Relaxed surfaces of TaHfBi (P4/nmm)

Miller indices refer to the conventional cell with roughly a = 3.4 Å, c = 11.4 Å. A slab's termination, or an adsorbate's site, needn't be the most stable one. Unless it was free, the lattice is the bulk crystal's, which may come from another functional.

A (111) slab (16 Bi, 16 Hf and 16 Ta atoms), relaxed in r2SCAN:
48
Lattice="4.9628 0 0 2.4814 12.1445 0 0 0 33.7359" pbc="T T F"
Bi 4.963 8.326 6.45
Hf 2.481 8.856 7.812
Bi 4.963 2.326 7.922
Ta 4.963 10.44 8.504
Ta 2.481 11.634 8.782
Hf 2.481 1.221 8.873
Bi 2.481 6.586 9.712
Hf 4.963 8.136 10.173
Ta 2.481 9.75 10.746
Ta 4.963 11.236 11.101
Hf 4.963 0.794 11.303
Bi 2.481 2.39 11.586
Bi 4.963 5.877 12.321
Hf 2.481 7.578 12.679
Ta 4.963 9.19 13.027
Ta 2.481 10.708 13.388
Hf 2.481 0.17 13.795
Bi 4.963 1.835 14.226
Bi 2.481 5.203 14.709
Hf 4.963 7.117 15.151
Ta 2.481 8.691 15.46
Ta 4.963 10.085 15.793
Hf 2.481 11.628 16.218
Bi 2.481 1.387 16.667
Bi 4.963 4.673 17.069
Hf 2.481 6.577 17.518
Ta 4.963 8.12 17.943
Ta 2.481 9.514 18.276
Hf 4.963 11.087 18.585
Bi 4.963 0.858 19.026
Bi 2.481 4.226 19.51
Hf 4.963 5.891 19.941
Ta 2.481 7.496 20.347
Ta 4.963 9.015 20.708
Hf 2.481 10.627 21.057
Bi 2.481 0.183 21.415
Bi 4.963 3.67 22.15
Hf 2.481 5.266 22.433
Ta 4.963 6.969 22.635
Ta 2.481 8.455 22.99
Hf 4.963 10.069 23.563
Bi 2.481 11.618 24.024
Hf 4.963 4.839 24.863
Ta 2.481 6.57 24.954
Ta 4.963 7.764 25.232
Bi 2.481 3.734 25.814
Hf 2.481 9.349 25.924
Bi 4.963 9.879 27.285

A (310) slab (20 Bi, 20 Hf and 20 Ta atoms), relaxed in r2SCAN with the first 18 atoms held:
60
Lattice="11.0973 0 0 0 11.8883 0 0 0 26.0973" pbc="T T F"
Ta 3.884 0.739 11.939
Hf 9.433 2.352 11.939
Bi 3.884 4.239 11.939
Bi 9.433 7.649 11.939
Hf 3.884 9.537 11.939
Ta 9.433 11.15 11.939
Ta 0.555 0.739 13.049
Hf 6.103 2.352 13.049
Bi 0.555 4.239 13.049
Bi 6.103 7.649 13.049
Hf 0.555 9.537 13.049
Ta 6.103 11.15 13.049
Ta 8.323 0.739 14.158
Hf 2.774 2.352 14.158
Bi 8.323 4.239 14.158
Bi 2.774 7.649 14.158
Hf 8.323 9.537 14.158
Ta 2.774 11.15 14.158
Bi 5.304 2.17 6.665
Bi 1.045 2.432 7.414
Bi 8.21 8.977 7.457
Hf 6.191 11.513 7.789
Ta 0.425 11.372 7.884
Hf 7.988 2.131 8.337
Hf 2.63 9.724 8.476
Ta 2.927 0.657 8.72
Bi 5.286 8.361 8.704
Ta 8.76 11.342 8.969
Bi 10.329 3.979 9.278
Hf 4.961 2.292 9.596
Hf 10.567 9.392 9.657
Ta 10.698 0.919 9.848
Ta 4.856 11.085 10.011
Bi 7.174 3.944 10.606
Bi 1.763 7.854 10.603
Hf 1.701 2.595 10.681
Hf 7.254 9.439 10.71
Ta 7.14 0.716 10.862
Ta 1.655 11.162 10.86
Ta 5.003 0.727 15.237
Ta 10.615 11.172 15.235
Hf 10.501 2.449 15.388
Hf 4.957 9.293 15.416
Bi 4.895 4.034 15.494
Bi 10.581 7.944 15.491
Ta 1.802 0.803 16.087
Ta 7.058 10.969 16.249
Hf 7.188 2.496 16.44
Hf 1.697 9.596 16.501
Bi 7.426 7.91 16.82
Ta 8.996 0.546 17.128
Bi 1.372 3.527 17.393
Ta 3.731 11.231 17.377
Hf 4.028 2.164 17.622
Hf 9.767 9.757 17.76
Ta 6.234 0.517 18.213
Hf 0.468 0.375 18.308
Bi 9.546 2.912 18.64
Bi 5.613 9.456 18.683
Bi 1.355 9.718 19.432

A (312) slab (30 Bi, 30 Hf and 30 Ta atoms), relaxed in r2SCAN:
90
Lattice="11.0973 0 0 4.4389 12.0937 0 0 0 32.2263" pbc="T T F"
Bi 6.32 3.229 7.127
Hf 3.648 2.094 7.535
Bi 6.001 9.538 7.654
Hf 11.473 2.213 8.492
Bi 13.584 10.277 8.495
Ta 8.145 11.441 8.516
Bi 8.59 8.407 8.579
Bi 2.484 4.402 8.841
Ta 5.801 0.988 8.952
Hf 8.158 2.771 9.383
Ta 4.93 11.73 9.425
Hf 10.725 10.252 9.597
Bi 10.369 4.744 9.879
Ta 2.648 1.353 10.087
Ta 8.213 0.159 10.368
Hf 4.895 3.266 10.404
Hf 7.04 10.235 10.713
Bi 7.172 5.12 11.049
Ta 10.493 1.655 11.08
Ta 4.851 0.143 11.404
Hf 14.753 10.692 11.627
Hf 1.536 3.568 11.665
Bi 9.461 8.983 12.039
Ta 7.076 1.947 12.099
Bi 3.838 5.364 12.315
Ta 1.553 0.427 12.5
Hf 9.361 3.822 12.738
Hf 11.595 11.021 12.749
Ta 3.82 2.181 13.166
Bi 5.814 9.25 13.186
Ta 9.371 0.767 13.544
Bi 11.586 5.726 13.515
Hf 6.091 4.046 13.84
Hf 8.199 11.19 13.895
Bi 13.725 9.481 14.206
Ta 11.605 2.449 14.281
Ta 6.046 1.026 14.618
Bi 8.335 6.002 14.569
Hf 2.758 4.288 15.003
Hf 4.886 11.504 15.023
Ta 8.32 2.732 15.381
Bi 10.502 9.818 15.355
Ta 2.754 1.302 15.731
Bi 5.038 6.209 15.684
Hf 12.753 11.8 16.071
Hf 10.551 4.571 16.155
Ta 5.014 2.975 16.495
Bi 7.169 10.161 16.543
Ta 10.546 1.545 16.845
Bi 12.802 6.552 16.872
Hf 7.321 4.866 17.203
Hf 9.449 12.082 17.223
Ta 1.722 3.251 17.608
Bi 3.872 10.369 17.657
Ta 7.26 1.828 17.945
Bi 9.579 6.89 18.02
Hf 4.008 5.181 18.332
Hf 1.678 0.231 18.386
Ta 9.495 3.51 18.682
Bi 11.719 10.644 18.711
Bi 6.393 7.12 19.04
Ta 3.948 2.096 19.06
Hf 9.504 0.455 19.488
Hf 11.709 5.35 19.477
Ta 6.215 3.85 19.727
Bi 8.369 11.007 19.911
Ta 11.789 2.329 20.127
Bi 2.746 7.388 20.187
Hf 6.232 0.709 20.562
Hf 8.552 5.679 20.599
Ta 2.917 4.134 20.823
Ta 8.372 2.621 21.146
Bi 5.035 11.251 21.177
Hf 5.167 6.135 21.513
Hf 2.873 1.01 21.823
Ta 10.652 4.118 21.858
Ta 5.12 2.924 22.139
Bi 12.935 11.626 22.347
Hf 12.58 6.118 22.629
Hf 10.707 1.505 22.843
Ta 7.277 4.641 22.802
Ta 1.967 3.289 23.274
Bi 9.723 11.968 23.385
Bi 3.617 7.964 23.648
Hf 7.392 2.064 23.734
Ta 4.062 4.93 23.71
Bi 9.72 6.094 23.731
Bi 6.206 6.833 24.573
Hf 4.12 2.183 24.691
Bi 1.448 1.048 25.099

A (110) slab (10 Bi, 10 Hf and 10 Ta atoms), relaxed in r2SCAN:
30
Lattice="4.9628 0 0 0 11.8883 0 0 0 24.9257" pbc="T T F"
Bi 0 3.141 6.214
Bi 2.481 8.747 6.214
Hf 2.481 2.295 7.399
Hf 0 9.594 7.399
Ta 0 0.603 7.736
Ta 2.481 11.285 7.736
Bi 2.481 4.078 9.754
Bi 0 7.81 9.754
Hf 0 2.448 9.87
Hf 2.481 9.44 9.87
Ta 2.481 0.756 10.103
Ta 0 11.133 10.103
Ta 0 0.815 12.463
Hf 2.481 2.52 12.463
Bi 0 4.132 12.463
Bi 2.481 7.757 12.463
Hf 0 9.368 12.463
Ta 2.481 11.073 12.463
Ta 2.481 0.756 14.822
Ta 0 11.133 14.822
Hf 0 2.448 15.055
Hf 2.481 9.44 15.055
Bi 2.481 4.078 15.172
Bi 0 7.81 15.172
Ta 0 0.603 17.19
Ta 2.481 11.285 17.19
Hf 2.481 2.295 17.526
Hf 0 9.594 17.526
Bi 0 3.141 18.712
Bi 2.481 8.747 18.712

A (112) slab (10 Bi, 10 Hf and 10 Ta atoms), relaxed in r2SCAN with the first 12 atoms held:
30
Lattice="4.9628 0 0 0 12.8826 0 0 0 27.4258" pbc="T T F"
Ta 0 9.262 11.708
Bi 0 3.713 12.08
Hf 2.481 10.751 12.329
Hf 2.481 5.455 12.807
Bi 0 12.493 13.056
Ta 0 6.943 13.428
Ta 2.481 8.306 13.997
Bi 2.481 2.757 14.37
Hf 0 9.795 14.619
Hf 0 4.499 15.097
Bi 2.481 11.537 15.346
Ta 2.481 5.987 15.718
Bi 0 7.012 6.789
Hf 2.481 7.452 8.179
Ta 0 8.921 9.049
Bi 2.481 0.184 9.567
Ta 2.481 10.068 9.56
Bi 2.481 4.877 9.717
Hf 0 11.731 10.139
Hf 0 6.357 10.376
Ta 2.481 7.866 11.172
Ta 0 7.384 16.254
Hf 2.481 8.892 17.049
Hf 2.481 3.519 17.287
Bi 0 10.373 17.709
Bi 0 2.183 17.858
Ta 0 5.182 17.866
Ta 2.481 6.329 18.377
Hf 0 7.798 19.247
Bi 2.481 8.238 20.637
